Relaxed point defects in Nb2CuAl3 (R-3m)

Each is one defect in a periodic cell, named by the atoms that it adds and removes. Nearby atoms may have rearranged, and its site needn't be the most stable one. Unless it was free, the lattice is the bulk crystal's, which may come from another functional.

One Nb vacancy (Al24Cu8Nb15), relaxed in r2SCAN:
47
Lattice="-5.1262 2.9596 7.9484 -5.1262 -2.9596 -7.9484 0 -5.9192 7.9484" pbc="T T T"
Nb -5.126 -2.96 -0.536
Nb -5.126 -5.919 0.532
Nb -7.689 -1.48 0.532
Nb -2.563 -1.48 0.532
Al -7.687 -5.922 1.995
Al -2.565 -5.922 1.995
Al -8.972 -3.696 1.995
Al -6.407 -3.699 1.976
Al -3.845 -3.699 1.976
Al -1.28 -3.696 1.995
Al -5.126 -1.481 1.976
Al -6.411 0.74 1.995
Al -3.841 0.74 1.995
Nb -5.126 -5.896 3.44
Nb -7.669 -1.491 3.44
Nb -2.583 -1.491 3.44
Cu -5.126 -2.96 3.966
Nb -7.688 -4.439 4.505
Nb -2.564 -4.439 4.505
Nb -5.126 -0.001 4.505
Al -6.423 -6.639 5.971
Al -3.829 -6.639 5.971
Al -5.126 -4.44 5.96
Al -8.961 -2.243 5.971
Al -6.408 -2.219 5.96
Al -3.844 -2.219 5.96
Al -1.291 -2.243 5.971
Al -7.664 0.003 5.971
Al -2.588 0.003 5.971
Nb -7.686 -4.437 7.419
Nb -2.566 -4.437 7.419
Nb -5.126 -0.004 7.419
Cu -5.126 -5.911 7.955
Cu -7.682 -1.484 7.955
Cu -2.57 -1.484 7.955
Nb -5.126 -2.96 8.482
Al -8.964 -5.175 9.914
Al -1.289 -5.175 9.914
Al -5.126 1.471 9.914
Nb -5.126 -2.96 11.386
Cu -7.68 -4.434 11.923
Cu -2.573 -4.434 11.923
Cu -5.126 -0.011 11.923
Al -6.405 -3.698 13.904
Al -3.848 -3.698 13.904
Al -5.126 -1.483 13.904
Cu -5.126 -2.96 15.889

One Cu vacancy (Al24Cu7Nb16), relaxed in r2SCAN:
47
Lattice="-5.1262 2.9596 7.9484 -5.1262 -2.9596 -7.9484 0 -5.9192 7.9484" pbc="T T T"
Cu -2.563 -1.48 -3.974
Nb -5.126 -2.96 -3.477
Al -5.126 -7.402 -1.882
Al -8.973 -0.738 -1.882
Al -1.279 -0.738 -1.882
Nb -5.126 -2.96 -0.529
Cu -2.563 -4.439 0
Cu -5.126 0 0
Nb -5.126 -5.87 0.536
Nb -7.647 -1.504 0.536
Nb -2.606 -1.504 0.536
Al -7.69 -5.921 1.998
Al -2.562 -5.921 1.998
Al -8.973 -3.699 1.998
Al -6.41 -3.701 1.996
Al -3.842 -3.701 1.996
Al -1.279 -3.699 1.998
Al -5.126 -1.477 1.996
Al -6.409 0.742 1.998
Al -3.844 0.742 1.998
Nb -5.126 -5.932 3.428
Nb -7.7 -1.473 3.428
Nb -2.552 -1.473 3.428
Cu -5.126 -2.96 3.974
Cu 0 -2.96 3.974
Cu -2.563 1.48 3.974
Nb -7.7 -4.446 4.52
Nb -2.552 -4.446 4.52
Nb -5.126 0.013 4.52
Al -6.409 -6.661 5.951
Al -3.844 -6.661 5.951
Al -5.126 -4.442 5.953
Al -8.973 -2.22 5.951
Al -6.41 -2.218 5.953
Al -3.842 -2.218 5.953
Al -1.279 -2.22 5.951
Al -7.69 0.002 5.951
Al -2.562 0.002 5.951
Nb -7.647 -4.415 7.413
Nb -2.606 -4.415 7.413
Nb -5.126 -0.049 7.413
Cu -2.563 -1.48 7.948
Nb -5.126 -2.96 8.477
Al -8.973 -5.181 9.83
Al -1.279 -5.181 9.83
Al -5.126 1.483 9.83
Nb -5.126 -2.96 11.426

One Al vacancy (Al23Cu8Nb16), relaxed in r2SCAN:
47
Lattice="-5.1262 2.9596 7.9484 -5.1262 -2.9596 -7.9484 0 -5.9192 7.9484" pbc="T T T"
Nb -5.171 -2.959 -3.46
Al -3.828 -5.025 -2.002
Al -3.828 -0.894 -1.972
Nb -5.171 -2.961 -0.514
Cu -2.563 -4.404 -0.002
Nb -5.115 -5.904 0.525
Nb -7.689 -1.485 0.54
Nb -2.563 -1.477 0.554
Al -2.563 -5.919 1.987
Al -8.97 -3.699 1.994
Al -6.409 -3.699 1.994
Al -3.845 -3.695 1.988
Al -1.281 -3.695 1.988
Al -5.126 -1.48 1.987
Al 0 -1.48 1.987
Al -8.971 0.735 1.987
Al -6.408 0.735 1.987
Nb -5.115 -5.934 3.449
Nb -7.689 -1.483 3.42
Nb -2.563 -1.474 3.435
Cu -7.689 -7.39 3.972
Cu -10.247 -2.959 3.982
Cu -5.131 -2.959 3.982
Cu -7.689 1.444 3.976
Nb -2.563 -4.47 4.518
Nb -7.689 -4.416 4.512
Nb -5.081 0.001 4.488
Al -6.425 -2.066 5.946
Al -8.974 -6.65 5.962
Al -6.405 -6.65 5.962
Al -5.126 -4.439 5.961
Al 0 -4.439 5.961
Al -3.848 -2.228 5.961
Al -1.279 -2.228 5.961
Al -2.563 0 5.961
Al -6.425 2.066 5.976
Nb -2.563 -4.463 7.41
Nb -7.689 -4.408 7.405
Nb -5.081 -0.001 7.435
Cu -5.121 -5.919 7.941
Cu -0.005 -5.919 7.941
Cu -2.563 -1.488 7.951
Nb -5.137 -2.945 8.473
Al -3.844 -5.18 9.928
Al -1.282 -5.18 9.928
Al -2.563 -2.96 9.936
Nb -5.137 -2.974 11.398

One interstitial N atom (Al24Cu8NNb16), relaxed in r2SCAN with the lattice free:
49
Lattice="-5.1647 3.0251 7.9651 -5.1647 -3.0251 -7.9651 0 -5.8941 7.9064" pbc="T T T"
Nb -5.165 -2.978 -3.463
Al -6.454 -5.199 -2.031
Al -7.746 -2.939 -1.931
Nb -5.151 -2.967 -0.546
Nb -5.19 -5.979 0.461
Nb -7.746 -1.465 0.51
Nb -2.581 -1.588 0.599
Al -4.01 -3.852 1.819
Al -9.004 -3.692 1.953
Al -6.487 -3.692 1.953
Al -10.265 -1.478 1.963
Al -5.227 -1.478 1.963
Al -9.037 0.75 1.976
Al -6.455 0.75 1.976
N -2.581 -2.887 2.503
Nb -5.148 -5.909 3.373
Nb -7.746 -1.461 3.411
Nb -2.581 -1.235 3.577
Cu -7.746 -7.363 3.923
Cu -10.259 -2.944 3.941
Cu -5.233 -2.944 3.941
Nb -2.581 -4.313 4.315
Nb -7.746 -4.435 4.458
Nb -5.162 0.047 4.502
Al -6.447 -6.631 5.9
Al -3.863 -6.639 5.902
Al -1.3 -6.639 5.902
Al -5.149 -4.415 5.906
Al -0.014 -4.415 5.906
Al -9.037 -2.193 5.921
Al -6.455 -2.193 5.921
Al -3.873 -2.173 5.934
Al -7.746 0.035 5.938
Nb -7.746 -4.431 7.352
Nb -2.581 -4.401 7.371
Nb -5.177 0.058 7.419
Cu -5.151 -5.899 7.889
Cu -0.011 -5.899 7.889
Cu -7.746 -1.51 7.867
Cu -2.581 -1.451 7.928
Nb -5.137 -2.954 8.427
Al -6.317 -0.827 9.785
Al -3.87 -5.144 9.877
Al -1.293 -5.144 9.877
Al -7.746 -2.964 9.855
Al -2.581 -2.912 9.902
Nb -5.18 -2.884 11.338
Cu -7.746 -4.373 11.874
Al -3.88 -3.606 13.865
